Relaxed structures from a DFT study of the gas-phase oxidative addition Ir(EtCp) + H2O → IrH(EtCp)(OH)

They can include metastable forms and fragments. Learned potentials proposed many of the starting structures.

A free molecule (7 C, 11 H, 1 Ir and 1 O atoms, singlet), relaxed in ωB97X-D3(BJ):
20
pbc="F F F"
Ir -1.041 0.196 -1.111
C 0.04 -0.085 2.506
H -0.012 -0.632 3.46
H 0.583 0.855 2.694
H -0.985 0.168 2.19
C 0.733 -0.929 1.438
H 1.769 -1.166 1.741
H 0.217 -1.896 1.329
C 0.776 -0.274 0.086
C 0.711 -0.991 -1.188
H 0.696 -2.075 -1.293
C 0.772 -0.045 -2.254
H 0.768 -0.264 -3.32
C 0.718 1.25 -1.651
H 0.698 2.198 -2.188
C 0.803 1.1 -0.206
H 0.798 1.916 0.516
H -2.08 -0.241 -2.26
O -2.572 0.55 -0.007
H -3.391 0.366 -0.481

The reactants' complex (7 C, 11 H, 1 Ir and 1 O atoms, triplet), relaxed in ωB97X-D3(BJ):
20
pbc="F F F"
Ir -1.058 -1.215 0.425
C 0.325 1.586 -1.753
H 0.386 2.602 -2.174
H 0.904 0.918 -2.41
H -0.724 1.252 -1.795
C 0.852 1.55 -0.319
H 1.903 1.893 -0.306
H 0.293 2.268 0.305
C 0.776 0.193 0.331
C 0.415 -0.055 1.694
H 0.165 0.707 2.431
C 0.458 -1.474 1.92
H 0.291 -1.979 2.871
C 0.873 -2.101 0.689
H 1.073 -3.162 0.547
C 1.08 -1.062 -0.284
H 1.416 -1.209 -1.31
O -2.855 -0.375 -0.508
H -2.952 0.527 -0.173
H -3.621 -0.865 -0.179
